Relaxed structures from a DFT study of interstitial H at the 30° Shockley partial in Si (Fd-3m)

They can include metastable forms and reference structures, such as a clean host or a free molecule. Learned potentials proposed many of the starting structures, and made any amorphous part.

The defect in the dipole's cell (HSi576, charge -1), relaxed in r2SCAN:
577
Lattice="20.5541 -18.8822 0.9265 19.5229 18.8822 -0.7957 0 0 15.3992" pbc="T T T"
Si 11.991 9.033 -0.315
Si 27.566 9.824 -0.262
Si 25.385 6.666 -0.171
Si 25.363 9.016 -0.182
Si 14.233 9.812 -0.201
Si 14.257 12.179 -0.178
Si 16.551 3.532 -0.083
Si 23.231 3.527 -0.065
Si 16.5 5.889 -0.149
Si 23.174 5.88 -0.122
Si 18.726 6.667 -0.121
Si 18.707 9.024 -0.136
Si 20.931 9.806 -0.132
Si 20.939 12.163 -0.103
Si 23.158 12.949 -0.13
Si 16.5 12.954 -0.113
Si 23.194 15.305 -0.064
Si 21.022 2.74 -0.043
Si 16.557 15.314 -0.038
Si 18.8 16.107 -0.014
Si 12.378 -0.411 0.142
Si 18.913 -0.397 0.084
Si 14.549 0.389 0.07
Si 21.118 0.386 0.067
Si 12.421 -2.779 0.267
Si 25.754 -2.738 0.257
Si 28.092 -6.651 0.405
Si 10.287 -6.037 0.436
Si 10.284 -3.728 0.437
Si 30.337 -3.432 0.449
Si 30.328 -5.825 0.505
Si 8.047 -6.727 0.557
Si 5.877 -2.772 0.672
Si 32.624 -2.732 0.817
Si 5.952 -0.391 0.849
Si 3.788 0.41 0.942
Si 39.547 -0.406 1.075
Si 37.353 0.393 1.129
Si 32.955 -0.405 1.229
Si 30.879 0.617 1.248
Si 4.063 2.765 1.164
Si 6.331 3.532 1.244
Si 6.376 5.897 1.32
Si 33.129 3.612 1.417
Si 33.137 5.948 1.472
Si 8.625 6.652 1.519
Si 30.919 2.908 1.61
Si 28.701 6.715 1.612
Si 28.686 9.052 1.635
Si 10.874 9.848 1.581
Si 9.185 -0.624 1.718
Si 10.949 2.695 1.681
Si 13.135 5.882 1.682
Si 26.508 5.885 1.741
Si 15.356 9.032 1.739
Si 13.173 3.518 1.763
Si 26.564 3.53 1.798
Si 19.844 5.88 1.813
Si 15.367 6.67 1.76
Si 22.061 6.662 1.803
Si 22.038 9.015 1.789
Si 17.589 9.81 1.785
Si 24.255 9.797 1.752
Si 24.254 12.146 1.776
Si 17.606 12.169 1.814
Si 19.836 12.953 1.831
Si 17.681 2.744 1.865
Si 24.36 2.742 1.858
Si 19.899 3.525 1.871
Si 19.886 15.311 1.903
Si 22.112 16.107 1.885
Si 15.596 -0.4 2.043
Si 22.272 -0.399 1.985
Si 28.917 -0.364 1.978
Si 11.245 0.368 2.038
Si 17.801 0.391 2.006
Si 24.476 0.388 1.953
Si 17.958 -16.118 2.097
Si 20.185 -15.321 2.08
Si 20.179 -3.534 2.114
Si 15.724 -2.754 2.129
Si 22.396 -2.752 2.121
Si 20.237 -12.963 2.151
Si 15.823 -12.155 2.2
Si 22.467 -12.177 2.168
Si 15.823 -9.808 2.228
Si 22.487 -9.816 2.197
Si 18.037 -9.025 2.192
Si 24.72 -9.034 2.245
Si 18.016 -6.672 2.18
Si 24.713 -6.671 2.223
Si 13.569 -5.907 2.243
Si 20.232 -5.889 2.17
Si 13.527 -3.554 2.193
Si 26.913 -3.509 2.219
Si 11.387 -9.069 2.348
Si 26.945 -5.875 2.301
Si 9.169 -2.885 2.328
Si 29.144 -2.697 2.312
Si 29.2 -9.847 2.404
Si 11.374 -6.73 2.371
Si 31.447 -6.65 2.47
Si 6.942 -5.956 2.501
Si 6.961 -3.617 2.547
Si 33.698 -5.903 2.666
Si 33.74 -3.54 2.748
Si 7.256 0.366 2.698
Si 36.006 -2.77 2.821
Si 2.718 -0.406 2.861
Si 0.528 0.398 2.914
Si 36.251 -0.411 3.046
Si 34.074 0.384 3.162
Si 7.477 2.708 3.151
Si 34.177 2.762 3.31
Si 32.026 6.704 3.42
Si 9.747 3.435 3.537
Si 9.752 5.828 3.478
Si 29.798 5.973 3.527
Si 11.991 9.034 3.534
Si 29.829 3.649 3.566
Si 11.987 6.653 3.579
Si 27.581 9.81 3.585
Si 14.318 2.737 3.729
Si 27.675 2.753 3.726
Si 16.495 5.884 3.701
Si 23.184 5.879 3.725
Si 18.721 6.665 3.729
Si 25.397 6.668 3.673
Si 18.706 9.023 3.712
Si 25.369 9.019 3.665
Si 14.23 9.817 3.652
Si 20.931 9.807 3.716
Si 14.25 12.186 3.678
Si 20.945 12.164 3.743
Si 16.493 12.957 3.741
Si 23.167 12.95 3.717
Si 21.031 2.74 3.804
Si 16.544 3.526 3.768
Si 23.241 3.525 3.779
Si 16.545 15.317 3.819
Si 23.215 15.309 3.78
Si 18.786 16.107 3.841
Si 18.955 -0.396 3.922
Si 25.579 -0.386 3.902
Si 14.438 0.386 3.95
Si 21.159 0.387 3.904
Si 27.788 0.394 3.892
Si 21.273 -16.115 3.997
Si 16.867 -15.321 4.045
Si 23.515 -15.32 4.022
Si 19.056 -2.751 4.028
Si 12.226 -0.429 4.047
Si 16.91 -12.963 4.11
Si 23.574 -12.961 4.096
Si 19.13 -12.175 4.085
Si 19.143 -9.817 4.114
Si 21.367 -9.032 4.118
Si 21.352 -6.675 4.103
Si 16.901 -5.894 4.106
Si 23.578 -5.892 4.132
Si 16.848 -3.541 4.053
Si 23.532 -3.534 4.066
Si 12.415 -2.775 4.123
Si 25.752 -2.736 4.106
Si 25.816 -12.185 4.161
Si 12.507 -9.845 4.242
Si 25.843 -9.817 4.184
Si 14.71 -9.034 4.163
Si 14.691 -6.684 4.156
Si 28.083 -9.033 4.3
Si 28.092 -6.652 4.254
Si 10.244 -5.917 4.292
Si 10.225 -3.556 4.3
Si 30.339 -3.437 4.302
Si 8.045 -6.726 4.407
Si 30.328 -5.826 4.358
Si 5.918 -2.791 4.514
Si 6.132 -0.429 4.636
Si 32.618 -2.716 4.664
Si 3.925 0.392 4.745
Si 30.828 0.579 4.739
Si 32.898 -0.383 5.043
Si 39.486 -0.406 4.955
Si 37.292 0.393 5.019
Si 4.082 2.757 5.002
Si 6.345 3.522 5.077
Si 6.384 5.891 5.16
Si 33.107 3.592 5.263
Si 33.128 5.931 5.325
Si 30.921 2.799 5.423
Si 8.63 6.651 5.364
Si 10.875 9.849 5.432
Si 10.922 2.682 5.546
Si 13.126 5.871 5.534
Si 28.706 6.702 5.489
Si 28.69 9.042 5.497
Si 13.158 3.503 5.617
Si 26.555 3.537 5.646
Si 26.505 5.889 5.595
Si 15.361 6.662 5.61
Si 22.063 6.661 5.647
Si 15.355 9.025 5.586
Si 22.038 9.014 5.636
Si 17.589 9.806 5.633
Si 24.254 9.794 5.6
Si 24.25 12.143 5.629
Si 17.685 2.744 5.71
Si 24.355 2.74 5.712
Si 19.902 3.526 5.716
Si 19.846 5.88 5.658
Si 17.61 12.166 5.659
Si 19.84 12.952 5.676
Si 19.894 15.31 5.744
Si 22.123 16.108 5.724
Si 15.63 -0.401 5.847
Si 28.99 -0.354 5.81
Si 17.825 0.391 5.825
Si 24.464 0.386 5.822
Si 20.176 -15.32 5.935
Si 22.261 -0.4 5.852
Si 17.947 -16.119 5.954
Si 20.231 -12.963 6.003
Si 15.814 -12.164 6.05
Si 22.461 -12.174 6.02
Si 22.484 -9.815 6.047
Si 18.034 -9.029 6.044
Si 18.013 -6.675 6.033
Si 20.23 -5.891 6.022
Si 13.533 -3.558 6.041
Si 20.177 -3.536 5.966
Si 15.729 -2.756 5.97
Si 22.394 -2.754 5.971
Si 11.089 0.349 5.987
Si 15.819 -9.814 6.079
Si 24.717 -9.034 6.096
Si 24.712 -6.671 6.073
Si 13.574 -5.911 6.085
Si 26.944 -5.878 6.149
Si 26.915 -3.512 6.066
Si 11.387 -9.074 6.171
Si 11.378 -6.737 6.171
Si 29.143 -2.689 6.157
Si 29.201 -9.848 6.252
Si 31.445 -6.65 6.32
Si 9.144 -2.874 6.305
Si 6.936 -5.959 6.354
Si 6.943 -3.622 6.424
Si 33.69 -5.886 6.521
Si 33.729 -3.515 6.599
Si 7.095 0.396 6.649
Si 35.994 -2.762 6.68
Si 2.776 -0.404 6.655
Si 0.582 0.398 6.72
Si 36.155 -0.4 6.937
Si 9.143 -0.621 6.96
Si 33.94 0.407 7.031
Si 7.449 2.726 7.021
Si 34.155 2.769 7.164
Si 9.745 5.833 7.331
Si 32.022 6.711 7.27
Si 9.732 3.445 7.393
Si 29.849 3.556 7.392
Si 29.819 5.909 7.391
Si 11.984 6.653 7.43
Si 11.992 9.033 7.383
Si 27.57 9.817 7.428
Si 16.5 5.887 7.549
Si 25.386 6.666 7.523
Si 25.363 9.015 7.515
Si 14.233 9.814 7.497
Si 14.258 12.182 7.517
Si 14.331 2.737 7.575
Si 27.661 2.759 7.575
Si 16.551 3.531 7.615
Si 23.231 3.526 7.627
Si 23.175 5.879 7.574
Si 18.726 6.666 7.576
Si 18.707 9.023 7.561
Si 20.931 9.805 7.565
Si 20.94 12.162 7.594
Si 23.16 12.948 7.568
Si 16.502 12.955 7.585
Si 23.195 15.305 7.633
Si 27.807 0.407 7.689
Si 21.021 2.739 7.654
Si 16.562 15.315 7.657
Si 18.804 16.106 7.685
Si 21.286 -16.116 7.838
Si 12.378 -0.412 7.84
Si 18.916 -0.398 7.779
Si 25.607 -0.396 7.753
Si 14.549 0.389 7.767
Si 21.122 0.385 7.757
Si 16.855 -15.323 7.9
Si 23.527 -15.323 7.861
Si 23.579 -12.963 7.939
Si 19.126 -12.177 7.936
Si 16.84 -3.538 7.905
Si 23.53 -3.536 7.916
Si 19.048 -2.752 7.879
Si 16.903 -12.965 7.962
Si 25.822 -12.192 8.006
Si 19.142 -9.819 7.964
Si 25.844 -9.822 8.031
Si 14.704 -9.036 8.014
Si 21.366 -9.033 7.969
Si 14.681 -6.686 8.008
Si 21.352 -6.676 7.954
Si 16.891 -5.893 7.957
Si 23.578 -5.894 7.982
Si 12.421 -2.78 7.965
Si 25.754 -2.746 7.955
Si 12.491 -9.825 8.094
Si 28.082 -9.037 8.149
Si 28.087 -6.656 8.104
Si 10.288 -6.038 8.133
Si 10.283 -3.729 8.135
Si 30.323 -5.833 8.209
Si 30.327 -3.444 8.152
Si 8.048 -6.732 8.251
Si 5.878 -2.771 8.368
Si 32.597 -2.712 8.529
Si 5.955 -0.39 8.544
Si 3.793 0.411 8.636
Si 39.557 -0.408 8.769
Si 37.366 0.394 8.817
Si 4.064 2.766 8.861
Si 6.332 3.532 8.942
Si 32.811 -0.369 8.975
Si 6.377 5.897 9.019
Si 33.112 3.601 9.13
Si 33.128 5.941 9.176
Si 8.626 6.651 9.218
Si 28.694 6.726 9.308
Si 28.683 9.061 9.333
Si 10.876 9.844 9.281
Si 9.185 -0.624 9.416
Si 10.95 2.695 9.38
Si 30.9 2.876 9.356
Si 13.136 5.881 9.38
Si 26.501 5.896 9.442
Si 15.358 9.03 9.435
Si 24.254 9.797 9.449
Si 13.174 3.517 9.462
Si 26.545 3.543 9.496
Si 19.843 5.88 9.51
Si 15.368 6.668 9.458
Si 22.061 6.662 9.499
Si 22.038 9.015 9.487
Si 17.591 9.808 9.483
Si 24.254 12.147 9.475
Si 17.609 12.167 9.51
Si 19.839 12.952 9.528
Si 24.451 0.389 9.649
Si 17.68 2.743 9.563
Si 24.347 2.744 9.557
Si 19.898 3.525 9.568
Si 19.893 15.309 9.599
Si 22.118 16.106 9.583
Si 15.595 -0.4 9.74
Si 22.254 -0.401 9.685
Si 28.82 -0.376 9.67
Si 11.245 0.368 9.736
Si 17.8 0.39 9.701
Si 17.963 -16.119 9.794
Si 20.188 -15.321 9.778
Si 20.237 -12.963 9.849
Si 20.175 -3.537 9.814
Si 15.724 -2.754 9.828
Si 22.391 -2.754 9.82
Si 15.816 -12.161 9.902
Si 22.467 -12.178 9.867
Si 15.819 -9.812 9.928
Si 22.485 -9.819 9.897
Si 18.034 -9.028 9.892
Si 24.717 -9.038 9.944
Si 18.013 -6.675 9.879
Si 24.708 -6.676 9.923
Si 13.569 -5.907 9.942
Si 20.23 -5.891 9.87
Si 13.526 -3.553 9.892
Si 26.901 -3.523 9.922
Si 11.385 -9.067 10.047
Si 26.939 -5.887 10.002
Si 9.169 -2.884 10.027
Si 29.126 -2.703 10.009
Si 30.885 0.619 9.973
Si 29.2 -9.848 10.103
Si 11.374 -6.729 10.07
Si 31.45 -6.656 10.166
Si 6.941 -5.955 10.194
Si 6.96 -3.616 10.243
Si 33.7 -5.901 10.361
Si 33.745 -3.536 10.434
Si 7.256 0.366 10.397
Si 36.015 -2.774 10.516
Si 2.731 -0.407 10.555
Si 0.547 0.399 10.603
Si 36.288 -0.417 10.732
Si 34.116 0.378 10.824
Si 7.477 2.707 10.851
Si 34.195 2.76 11.005
Si 32.025 6.712 11.122
Si 9.747 3.435 11.237
Si 29.791 3.716 11.247
Si 9.752 5.827 11.178
Si 29.782 6.026 11.239
Si 11.993 9.031 11.234
Si 11.988 6.65 11.279
Si 14.233 9.812 11.348
Si 27.574 9.825 11.279
Si 14.318 2.737 11.429
Si 27.65 2.766 11.422
Si 16.495 5.884 11.4
Si 23.179 5.882 11.424
Si 18.722 6.665 11.428
Si 25.389 6.673 11.374
Si 18.707 9.022 11.411
Si 25.366 9.024 11.366
Si 20.932 9.806 11.416
Si 14.256 12.18 11.37
Si 20.946 12.164 11.443
Si 23.168 12.95 11.417
Si 16.499 12.952 11.437
Si 21.025 2.742 11.504
Si 16.544 3.526 11.468
Si 23.233 3.529 11.48
Si 16.555 15.31 11.512
Si 23.217 15.308 11.481
Si 18.795 16.105 11.537
Si 18.945 -0.396 11.622
Si 25.509 -0.398 11.615
Si 14.438 0.387 11.649
Si 21.144 0.388 11.603
Si 27.682 0.396 11.554
Si 21.279 -16.115 11.694
Si 16.88 -15.318 11.743
Si 23.52 -15.319 11.72
Si 19.053 -2.75 11.728
Si 12.226 -0.428 11.747
Si 16.914 -12.961 11.809
Si 23.576 -12.96 11.795
Si 19.133 -12.174 11.784
Si 19.143 -9.817 11.813
Si 21.367 -9.033 11.818
Si 21.348 -6.677 11.804
Si 16.9 -5.893 11.805
Si 23.574 -5.897 11.833
Si 16.846 -3.54 11.753
Si 23.523 -3.541 11.768
Si 12.415 -2.774 11.822
Si 25.742 -2.744 11.809
Si 25.818 -12.185 11.861
Si 12.506 -9.838 11.943
Si 25.844 -9.817 11.883
Si 14.71 -9.031 11.863
Si 14.691 -6.682 11.855
Si 28.083 -9.035 12.001
Si 28.092 -6.655 11.954
Si 10.243 -5.914 11.991
Si 10.224 -3.553 11.999
Si 30.343 -3.448 11.996
Si 8.041 -6.716 12.104
Si 30.331 -5.836 12.054
Si 5.92 -2.792 12.213
Si 6.133 -0.429 12.337
Si 32.63 -2.732 12.357
Si 3.926 0.392 12.447
Si 30.919 0.615 12.431
Si 39.519 -0.409 12.642
Si 32.98 -0.4 12.728
Si 37.337 0.396 12.695
Si 4.083 2.757 12.703
Si 6.346 3.521 12.777
Si 6.385 5.89 12.86
Si 33.131 3.606 12.953
Si 33.137 5.945 13.023
Si 30.925 2.873 13.083
Si 8.63 6.649 13.064
Si 10.876 9.845 13.131
Si 10.922 2.681 13.246
Si 13.127 5.871 13.235
Si 28.683 6.746 13.187
Si 28.679 9.076 13.196
Si 13.158 3.502 13.317
Si 26.497 5.896 13.296
Si 15.362 6.661 13.309
Si 22.062 6.662 13.349
Si 15.356 9.025 13.285
Si 22.037 9.015 13.338
Si 17.59 9.805 13.333
Si 24.253 9.796 13.302
Si 24.249 12.145 13.331
Si 28.958 -0.345 13.41
Si 17.684 2.745 13.411
Si 24.345 2.746 13.413
Si 19.901 3.527 13.418
Si 26.547 3.541 13.352
Si 19.845 5.881 13.36
Si 17.61 12.165 13.36
Si 19.841 12.952 13.377
Si 19.895 15.31 13.445
Si 22.123 16.108 13.425
Si 15.628 -0.4 13.548
Si 17.823 0.393 13.528
Si 24.427 0.391 13.533
Si 17.961 -16.116 13.65
Si 20.186 -15.317 13.633
Si 22.235 -0.402 13.555
Si 20.237 -12.959 13.702
Si 15.823 -12.157 13.748
Si 22.466 -12.171 13.72
Si 22.487 -9.812 13.747
Si 18.036 -9.026 13.743
Si 18.012 -6.674 13.733
Si 20.228 -5.891 13.723
Si 13.533 -3.556 13.741
Si 20.173 -3.536 13.666
Si 15.729 -2.754 13.67
Si 22.388 -2.754 13.673
Si 11.089 0.349 13.688
Si 15.821 -9.808 13.778
Si 24.721 -9.03 13.796
Si 24.716 -6.666 13.773
Si 13.574 -5.908 13.784
Si 26.95 -5.871 13.849
Si 26.918 -3.502 13.769
Si 29.155 -2.678 13.841
Si 11.386 -9.066 13.871
Si 11.377 -6.73 13.871
Si 29.202 -9.849 13.952
Si 31.448 -6.654 14.019
Si 9.143 -2.874 14.006
Si 6.935 -5.957 14.056
Si 6.943 -3.62 14.126
Si 33.698 -5.904 14.214
Si 33.742 -3.54 14.292
Si 36.007 -2.77 14.37
Si 2.777 -0.404 14.359
Si 0.583 0.398 14.424
Si 7.093 0.395 14.351
Si 36.22 -0.408 14.599
Si 9.142 -0.621 14.662
Si 34.034 0.398 14.703
Si 7.448 2.725 14.721
Si 34.171 2.769 14.856
Si 9.745 5.833 15.032
Si 32.025 6.72 14.967
H 30.659 0.602 15.147
Si 9.732 3.444 15.093
Si 29.842 3.608 15.07
Si 29.81 5.948 15.064
Si 11.984 6.653 15.13
Si 14.331 2.737 15.276
Si 27.674 2.75 15.265
Si 25.606 -0.39 15.434
Si 27.815 0.392 15.37
Si 21.287 -16.115 15.54
Si 16.866 -15.319 15.594
Si 23.528 -15.322 15.562
Si 23.58 -12.962 15.639
Si 19.131 -12.174 15.635
Si 16.84 -3.537 15.605
Si 23.531 -3.534 15.614
Si 19.047 -2.75 15.58
Si 16.91 -12.961 15.659
Si 25.823 -12.19 15.706
Si 19.145 -9.816 15.663
Si 25.846 -9.82 15.731
Si 14.707 -9.032 15.713
Si 21.369 -9.031 15.669
Si 14.682 -6.682 15.707
Si 21.354 -6.674 15.653
Si 16.892 -5.891 15.657
Si 23.58 -5.891 15.681
Si 12.493 -9.818 15.791
Si 28.084 -9.034 15.849
